Relaxed structures: P21/c ZrO2(11-1) on Pmn21 AgCd2GaS4(100)

2 cells of ZrO2(11-1) on 2 of AgCd2GaS4(100), with [101] along [010]; the film is strained by +2.5% and +0.1% in the plane and −0.7% along its normal. The learned potential PET-MAD placed the film on the substrate, for up to three pairs of terminations. DFT then relaxed up to 6 Å on each side of the interface, with the rest of the substrate held and the rest of the film rigid, and the same atoms of each slab alone.

The interface (12 Ag, 24 Cd, 12 Ga, 96 O, 48 S and 48 Zr atoms), relaxed in r2SCAN+rVV10:
240
Lattice="0 6.9023 0 -13.2182 0 0 0 0 56" pbc="T T F"
S -10.534 4.896 6.698
S -3.925 4.896 6.698
S -7.278 2.275 7.257
S -0.669 2.275 7.257
Cd -9.682 2.828 7.626
Cd -3.073 2.828 7.626
Cd -12.758 4.504 7.553
Cd -6.149 4.504 7.553
Ag -9.985 5.634 9.043
Ag -3.375 5.634 9.043
Ga -13.174 1.249 9.138
S -10.877 1.209 9.135
Ga -6.564 1.249 9.138
S -4.267 1.209 9.135
S -7.381 6.006 9.149
S -0.772 6.006 9.149
S -7.326 2.262 11.053
S -0.717 2.262 11.053
Cd -9.868 2.215 11.215
Cd -3.259 2.215 11.215
Cd -13.184 4.694 11.157
Cd -6.575 4.694 11.157
S -10.637 4.654 11.313
S -4.028 4.654 11.313
S -10.676 0.928 13.214
S -4.067 0.928 13.214
Ag -13.21 1.112 13.214
Ag -6.601 1.112 13.214
Ga -9.902 5.688 13.214
S -7.627 5.676 13.214
Ga -3.293 5.688 13.214
S -1.018 5.676 13.214
S -10.651 4.667 15.111
S -4.042 4.667 15.111
Cd -9.883 2.244 15.226
Cd -3.274 2.244 15.226
Cd -13.188 4.659 15.27
Cd -6.579 4.659 15.27
S -7.346 2.236 15.386
S -0.737 2.236 15.386
Ga -13.207 1.214 17.282
S -10.932 1.226 17.282
Ga -6.598 1.214 17.282
S -4.323 1.226 17.282
Ag -9.906 5.79 17.282
Ag -3.297 5.79 17.282
S -7.371 5.974 17.282
S -0.762 5.974 17.282
S -7.346 2.236 19.178
S -0.737 2.236 19.178
Cd -9.883 2.244 19.338
Cd -3.274 2.244 19.338
Cd -13.188 4.659 19.293
Cd -6.579 4.659 19.293
S -10.651 4.667 19.453
S -4.042 4.667 19.453
S -10.676 0.928 21.349
S -4.067 0.928 21.349
Ag -13.21 1.112 21.349
Ag -6.601 1.112 21.349
Ga -9.902 5.688 21.349
S -7.627 5.676 21.349
Ga -3.293 5.688 21.349
S -1.018 5.676 21.349
S -10.651 4.667 23.246
S -4.042 4.667 23.246
Cd -9.883 2.244 23.361
Cd -3.274 2.244 23.361
Cd -13.188 4.659 23.406
Cd -6.579 4.659 23.406
S -7.346 2.236 23.521
S -0.737 2.236 23.521
S -10.907 1.083 25.354
Ga -13.173 1.192 25.388
Ga -6.609 1.182 25.375
S -4.337 1.232 25.378
Ag -3.245 5.828 25.384
S -7.414 5.952 25.417
S -0.709 5.937 25.491
Ag -9.982 5.58 25.617
S -7.424 2.3 27.175
S -0.712 2.309 27.237
Cd -3.232 2.374 27.34
Cd -6.463 4.641 27.364
Cd -9.899 1.926 27.521
Cd -13.125 4.742 27.608
S -3.981 4.775 27.61
S -10.632 4.304 27.741
Ag -6.478 0.714 28.803
Ag -0.147 0.666 28.952
S -10.855 0.44 29.257
S -4.147 1.192 29.296
Ga -3.326 6.02 29.427
Ga -9.705 5.447 29.473
S -7.481 5.514 29.5
S -1.123 5.441 29.744
O -3.986 5.641 31.124
O -10.494 2.545 31.205
O -9.782 5.359 31.411
O -12.958 0.694 31.777
O -3.059 1.972 31.833
O -6.3 3.894 31.842
Zr -10.717 0.708 31.914
O -8.595 0.693 32.124
Zr -4.074 3.861 32.182
Zr -7.678 5.56 32.238
O -6.138 0.112 32.328
O -12.788 3.675 32.264
Zr -1.096 2.21 32.4
O -2.031 4.186 32.41
Zr -0.446 5.597 32.476
Zr -7.089 2.059 32.594
Zr -4.083 0.317 32.678
Zr -10.73 3.835 32.661
O -1.907 0.075 33.122
O -8.52 3.596 33.08
O -11.665 5.806 33.214
O -5.068 2.217 33.295
O -10.961 1.853 33.609
O -4.321 5.237 33.63
O -8.006 5.813 34.249
O -1.318 2.312 34.35
O -7.307 1.807 34.653
O -0.655 5.261 34.681
O -3.866 0.529 34.847
O -10.465 4.041 34.876
Zr -1.614 0.323 35.213
Zr -8.262 3.827 35.186
O -12.795 0.584 35.426
O -6.196 4.02 35.397
Zr -11.852 5.549 35.428
Zr -5.234 2.071 35.459
Zr -11.233 1.971 35.604
O -3.672 3.435 35.64
Zr -4.632 5.4 35.626
O -10.283 0.017 35.656
Zr -8.268 0.233 35.852
Zr -1.626 3.698 35.87
O -6.028 0.025 36.206
O -12.638 3.474 36.214
O -9.193 2.239 36.347
O -2.596 5.669 36.361
O -1.826 1.706 36.746
O -8.435 5.157 36.746
O -5.61 2.24 37.447
O -12.219 5.692 37.447
O -11.453 1.705 37.837
O -4.844 5.157 37.837
O -8.031 0.481 37.983
O -1.422 3.932 37.983
Zr -5.795 0.257 38.336
Zr -12.404 3.708 38.336
O -3.751 0.49 38.522
O -10.36 3.941 38.522
Zr -9.438 1.994 38.594
Zr -2.828 5.445 38.594
Zr -2.179 1.866 38.742
Zr -8.788 5.317 38.742
O -7.865 3.368 38.814
O -1.256 6.819 38.814
Zr -12.43 0.152 38.999
Zr -5.821 3.604 38.999
O -3.585 3.38 39.35
O -10.194 6.831 39.35
O -0.167 2.155 39.5
O -6.776 5.606 39.5
O -6.003 1.618 39.889
O -12.612 5.069 39.889
O -9.786 2.152 40.591
O -3.177 5.604 40.591
O -2.412 1.617 40.98
O -9.021 5.069 40.98
O -12.208 0.393 41.126
O -5.598 3.844 41.126
Zr -9.972 0.169 41.479
Zr -3.363 3.62 41.479
O -7.927 0.402 41.666
Zr -0.396 1.906 41.737
O -1.318 3.853 41.666
Zr -7.005 5.357 41.737
Zr -6.355 1.778 41.885
Zr -12.964 5.229 41.885
O -12.042 3.28 41.958
O -5.433 6.731 41.958
Zr -3.388 0.065 42.143
Zr -9.998 3.516 42.143
O -7.762 3.292 42.493
O -1.153 6.743 42.493
O -4.343 2.067 42.644
O -10.953 5.518 42.644
O -10.18 1.53 43.032
O -3.571 4.981 43.032
O -0.745 2.065 43.734
O -7.354 5.516 43.734
O -6.588 1.529 44.124
O -13.197 4.981 44.124
O -3.148 0.301 44.26
O -9.758 3.752 44.26
Zr -0.925 0.072 44.608
Zr -7.534 3.523 44.608
O -12.118 0.316 44.783
O -5.509 3.767 44.783
Zr -4.551 1.807 44.864
Zr -11.16 5.258 44.864
Zr -10.573 1.699 45.047
Zr -3.964 5.15 45.047
O -2.988 3.188 45.09
O -9.597 6.64 45.09
Zr -0.93 3.421 45.275
Zr -7.539 6.872 45.275
O -11.92 3.226 45.632
O -5.311 6.677 45.632
O -8.512 1.968 45.805
O -1.902 5.42 45.805
O -1.19 1.416 46.196
O -7.799 4.867 46.196
O -4.93 1.999 46.846
O -11.539 5.45 46.846
O -10.741 1.452 47.21
O -4.132 4.903 47.21
O -7.286 0.214 47.364
O -0.677 3.665 47.364
Zr -5.119 0.007 47.909
Zr -8.762 1.65 47.887
Zr -11.728 3.458 47.909
Zr -2.153 5.101 47.887
O -3.047 0.151 48.206
Zr -1.449 1.609 48.156
O -9.656 3.602 48.206
Zr -8.059 5.06 48.156
O -7.237 3.029 48.332
O -0.628 6.481 48.332
Zr -5.122 3.2 48.426
Zr -11.731 6.651 48.426
O -12.716 1.802 48.847
O -2.823 3.246 48.767
O -6.107 5.253 48.847
O -9.432 6.697 48.767
O -5.234 1.44 49.315
O -11.843 4.891 49.315

The strained slab of P21/c ZrO2(11-1) alone (96 O and 48 Zr atoms), relaxed in r2SCAN+rVV10:
144
Lattice="0 6.9023 0 -13.2182 0 0 0 0 32" pbc="T T F"
O -10.574 2.32 6.935
O -3.965 5.771 6.935
O -3.092 1.958 7.394
O -9.701 5.409 7.394
O -12.959 0.509 7.485
O -6.35 3.96 7.485
Zr -10.686 0.545 7.817
Zr -4.077 3.996 7.816
O -8.559 0.725 7.902
O -1.949 4.176 7.901
O -6.145 0.155 8.051
Zr -1.133 2.154 8.083
O -12.754 3.607 8.051
Zr -7.742 5.605 8.083
Zr -4.066 0.287 8.335
Zr -10.675 3.738 8.334
Zr -7.037 2.101 8.35
Zr -0.428 5.553 8.35
O -1.895 0.104 8.872
O -8.504 3.556 8.872
O -5.051 2.299 9.036
O -11.661 5.75 9.036
O -10.855 1.756 9.399
O -4.246 5.207 9.399
O -1.396 2.352 10.043
O -8.005 5.803 10.043
O -7.289 1.798 10.43
O -0.68 5.249 10.43
O -3.867 0.532 10.621
O -10.476 3.984 10.621
Zr -1.653 0.342 10.966
Zr -8.262 3.793 10.966
O -12.809 0.58 11.145
O -6.2 4.031 11.145
Zr -5.22 2.067 11.193
Zr -11.829 5.518 11.193
Zr -11.245 1.952 11.379
Zr -4.636 5.403 11.379
O -3.679 3.441 11.457
O -10.288 6.892 11.457
Zr -8.258 0.239 11.632
Zr -1.649 3.69 11.632
O -6.039 0.014 11.972
O -12.648 3.465 11.972
O -9.195 2.221 12.121
O -2.586 5.673 12.121
O -1.83 1.7 12.506
O -8.44 5.151 12.506
O -5.614 2.235 13.207
O -12.223 5.686 13.207
O -11.457 1.7 13.597
O -4.848 5.151 13.597
O -8.035 0.476 13.743
O -1.426 3.927 13.743
Zr -5.799 0.251 14.096
Zr -12.408 3.703 14.096
O -3.755 0.485 14.282
O -10.364 3.936 14.282
Zr -9.441 1.988 14.354
Zr -2.832 5.44 14.354
Zr -2.183 1.86 14.502
Zr -8.792 5.311 14.502
O -7.869 3.362 14.574
O -1.26 6.814 14.574
Zr -12.434 0.147 14.76
Zr -5.825 3.598 14.76
O -3.589 3.374 15.11
O -10.198 6.825 15.11
O -0.171 2.15 15.261
O -6.78 5.601 15.261
O -6.007 1.612 15.649
O -12.616 5.064 15.649
O -9.79 2.147 16.351
O -3.181 5.598 16.351
O -2.416 1.612 16.741
O -9.025 5.063 16.741
O -12.212 0.388 16.886
O -5.603 3.839 16.886
Zr -9.976 0.163 17.239
Zr -3.367 3.615 17.239
O -7.931 0.397 17.426
O -1.322 3.848 17.426
Zr -0.4 1.9 17.498
Zr -7.009 5.352 17.498
Zr -6.359 1.772 17.645
Zr -12.969 5.223 17.645
O -12.046 3.275 17.718
O -5.437 6.726 17.718
Zr -3.392 0.059 17.903
Zr -10.002 3.51 17.903
O -7.766 3.286 18.253
O -1.157 6.737 18.253
O -4.347 2.062 18.404
O -10.957 5.513 18.404
O -10.184 1.524 18.793
O -3.575 4.976 18.793
O -0.749 2.059 19.494
O -7.358 5.51 19.494
O -6.592 1.524 19.884
O -13.201 4.975 19.884
O -3.152 0.295 20.02
O -9.762 3.747 20.02
Zr -0.929 0.067 20.369
Zr -7.538 3.518 20.369
O -12.122 0.311 20.543
O -5.513 3.762 20.543
Zr -4.555 1.802 20.624
Zr -11.165 5.253 20.624
Zr -10.577 1.693 20.807
O -2.992 3.183 20.85
Zr -3.968 5.144 20.807
O -9.601 6.634 20.85
Zr -0.934 3.416 21.036
Zr -7.543 6.867 21.036
O -11.924 3.221 21.392
O -5.315 6.672 21.392
O -8.516 1.963 21.565
O -1.906 5.414 21.565
O -1.194 1.41 21.956
O -7.803 4.862 21.956
O -4.934 1.994 22.606
O -11.543 5.445 22.606
O -10.745 1.447 22.97
O -4.136 4.898 22.97
O -7.29 0.209 23.124
O -0.681 3.66 23.124
Zr -8.766 1.645 23.647
Zr -2.157 5.096 23.647
Zr -5.123 0.001 23.67
Zr -11.732 3.452 23.67
Zr -1.453 1.603 23.916
Zr -8.063 5.055 23.916
O -3.051 0.145 23.966
O -9.66 3.596 23.966
O -7.241 3.024 24.092
O -0.632 6.475 24.092
Zr -5.125 3.195 24.186
Zr -11.735 6.646 24.186
O -2.827 3.24 24.527
O -9.436 6.691 24.527
O -12.72 1.796 24.607
O -6.111 5.248 24.607
O -5.238 1.435 25.075
O -11.847 4.886 25.075

The interface (12 Ag, 24 Cd, 12 Ga, 96 O, 48 S and 48 Zr atoms), relaxed in r2SCAN+rVV10:
240
Lattice="0 6.9023 0 -13.2182 0 0 0 0 56" pbc="T T F"
S -10.958 1.436 6.907
S -4.349 1.436 6.907
S -7.308 5.937 7.003
S -0.699 5.937 7.003
Ga -12.935 0.88 7.634
Ga -6.326 0.88 7.634
Ag -9.69 6.31 7.615
Ag -3.08 6.31 7.615
Cd -13.187 4.655 9.036
Cd -6.578 4.655 9.036
Cd -9.919 2.227 9.059
S -7.355 2.232 9.086
Cd -3.31 2.227 9.059
S -0.746 2.232 9.086
S -10.646 4.667 9.289
S -4.037 4.667 9.289
S -10.635 0.946 11.156
S -4.026 0.946 11.156
Ag -13.172 1.029 11.248
Ag -6.563 1.029 11.248
S -7.619 5.622 11.159
S -1.01 5.622 11.159
Ga -9.899 5.684 11.183
Ga -3.289 5.684 11.183
S -10.651 4.667 13.074
S -4.042 4.667 13.074
Cd -9.883 2.244 13.189
Cd -3.274 2.244 13.189
Cd -13.188 4.659 13.234
Cd -6.579 4.659 13.234
S -7.346 2.236 13.349
S -0.737 2.236 13.349
Ga -13.207 1.214 15.245
S -10.932 1.226 15.245
Ga -6.598 1.214 15.245
S -4.323 1.226 15.245
Ag -9.906 5.79 15.245
Ag -3.297 5.79 15.245
S -7.371 5.974 15.245
S -0.762 5.974 15.245
S -7.346 2.236 17.142
S -0.737 2.236 17.142
Cd -9.883 2.244 17.302
Cd -3.274 2.244 17.302
Cd -13.188 4.659 17.257
Cd -6.579 4.659 17.257
S -10.651 4.667 17.417
S -4.042 4.667 17.417
S -10.676 0.928 19.313
S -4.067 0.928 19.313
Ag -13.21 1.112 19.313
Ag -6.601 1.112 19.313
Ga -9.902 5.688 19.313
S -7.627 5.676 19.313
Ga -3.293 5.688 19.313
S -1.018 5.676 19.313
S -10.651 4.667 21.209
S -4.042 4.667 21.209
Cd -9.883 2.244 21.324
Cd -3.274 2.244 21.324
Cd -13.188 4.659 21.369
Cd -6.579 4.659 21.369
S -7.346 2.236 21.484
S -0.737 2.236 21.484
Ga -13.207 1.214 23.381
S -10.932 1.226 23.381
Ga -6.598 1.214 23.381
S -4.323 1.226 23.381
Ag -9.906 5.79 23.381
Ag -3.297 5.79 23.381
S -7.371 5.974 23.381
S -0.762 5.974 23.381
S -0.887 2.397 25.097
Cd -6.528 4.602 25.294
Cd -9.806 2.228 25.403
S -7.274 2.153 25.363
Cd -3.409 2.168 25.533
S -10.633 4.61 25.536
Cd -13.173 4.734 25.455
S -4.016 4.66 25.569
S -10.816 0.808 27.225
Ag -0.193 1.353 27.259
Ga -9.755 5.692 27.346
S -1.131 5.945 27.337
S -7.493 5.503 27.431
Ga -3.386 5.667 27.524
S -4.157 0.943 27.673
Ag -6.73 1.037 27.804
Cd -6.75 3.631 28.98
Cd -2.607 2.399 29.079
S -0.207 3.026 29.111
Cd -10.604 2.306 29.248
S -4.105 4.443 29.288
S -10.493 4.85 29.293
Cd -12.885 5.705 29.378
S -8.177 1.565 29.831
O -13.176 0.476 30.904
O -6.748 4.321 31.005
O -2.461 2.426 31.407
O -5.731 1.18 31.484
O -11.187 2.321 31.593
O -12.447 4.542 31.577
Zr -0.145 2.505 31.686
O -8.989 6.011 31.764
Zr -6.79 6.16 31.904
O -2.263 6.361 32.045
Zr -10.371 4.487 32.116
O -4.713 5.865 32.101
Zr -3.835 0.922 32.174
Zr -3.199 4.461 32.258
Zr -9.707 1.029 32.354
Zr -6.814 2.834 32.419
O -8.887 3.074 32.474
Zr -0.217 6.163 32.502
O -4.59 3.021 32.886
O -11.214 6.5 32.891
O -1.249 4.179 33.005
O -7.711 0.864 33.084
O -0.392 1.321 33.342
O -6.882 4.851 33.451
O -4.092 0.8 34.121
O -10.827 4.231 34.072
O -10.013 1.335 34.446
O -3.41 4.779 34.445
O -6.578 2.605 34.647
O -0.007 6.007 34.649
Zr -4.378 2.808 34.994
Zr -10.974 6.235 34.984
Zr -7.952 1.083 35.239
O -2.32 2.538 35.19
Zr -1.386 4.477 35.219
O -8.925 6.009 35.154
Zr -0.752 1.178 35.37
Zr -7.355 4.643 35.393
O -13.034 3.118 35.455
O -6.411 6.608 35.503
Zr -10.991 2.899 35.644
Zr -4.376 6.338 35.661
O -8.762 3.118 35.993
O -2.155 6.566 35.995
O -11.935 0.901 36.126
O -5.316 4.364 36.158
O -4.561 1.433 36.531
O -11.17 4.884 36.531
O -8.344 0.898 37.232
O -1.735 4.35 37.232
O -0.97 1.434 37.622
O -7.579 4.885 37.622
O -10.766 2.658 37.768
O -4.157 6.109 37.768
Zr -8.53 2.882 38.12
Zr -1.921 6.333 38.12
O -6.485 2.649 38.307
O -13.095 6.1 38.307
Zr -12.172 1.145 38.379
Zr -5.563 4.596 38.379
Zr -4.913 1.273 38.527
Zr -11.523 4.724 38.527
O -3.991 3.222 38.599
O -10.6 6.673 38.599
Zr -1.946 2.986 38.784
Zr -8.556 6.438 38.784
O -12.929 3.21 39.135
O -6.32 6.662 39.135
O -2.901 0.984 39.285
O -9.511 4.435 39.285
O -8.738 1.521 39.674
O -2.129 4.972 39.674
O -12.521 0.986 40.375
O -5.912 4.438 40.375
O -5.146 1.522 40.765
O -11.756 4.973 40.765
O -1.724 2.746 40.911
O -8.333 6.197 40.911
Zr -12.706 2.97 41.264
Zr -6.097 6.421 41.264
Zr -3.131 1.233 41.522
O -10.662 2.737 41.45
Zr -9.74 4.684 41.522
O -4.053 6.188 41.45
Zr -9.09 1.361 41.67
O -8.168 3.31 41.742
Zr -2.481 4.812 41.67
O -1.559 6.761 41.742
Zr -6.123 3.074 41.928
Zr -12.732 6.526 41.928
O -3.888 3.298 42.278
O -10.497 6.75 42.278
O -7.078 1.072 42.428
O -0.469 4.523 42.428
O -12.915 1.609 42.817
O -6.305 5.06 42.817
O -3.479 1.074 43.519
O -10.089 4.526 43.519
O -9.323 1.609 43.908
O -2.714 5.061 43.908
O -5.883 2.838 44.044
O -12.492 6.289 44.044
Zr -3.66 3.067 44.393
Zr -10.269 6.518 44.393
Zr -7.286 1.332 44.649
O -1.635 2.823 44.568
Zr -0.677 4.783 44.649
O -8.244 6.274 44.568
Zr -0.089 1.44 44.832
Zr -6.698 4.891 44.832
O -12.332 3.402 44.875
O -5.723 6.853 44.875
Zr -10.274 3.169 45.06
Zr -3.665 6.62 45.06
O -8.046 3.364 45.417
O -1.437 6.815 45.417
O -11.246 1.17 45.59
O -4.637 4.622 45.59
O -3.925 1.723 45.981
O -10.534 5.174 45.981
O -7.665 1.14 46.631
O -1.056 4.591 46.631
O -0.257 1.687 46.994
O -6.867 5.138 46.994
O -10.021 2.925 47.148
O -3.412 6.376 47.148
Zr -11.497 1.489 47.672
Zr -7.854 3.132 47.694
Zr -4.888 4.94 47.672
Zr -1.245 6.583 47.694
Zr -4.184 1.53 47.941
Zr -10.793 4.981 47.941
O -5.781 2.988 47.991
O -12.39 6.439 47.991
O -9.972 0.109 48.116
O -3.363 3.561 48.116
Zr -1.247 3.39 48.211
Zr -7.856 6.841 48.211
O -2.233 1.337 48.632
O -12.166 3.344 48.552
O -8.842 4.788 48.632
O -5.557 6.795 48.552
O -7.969 1.699 49.099
O -1.36 5.15 49.099
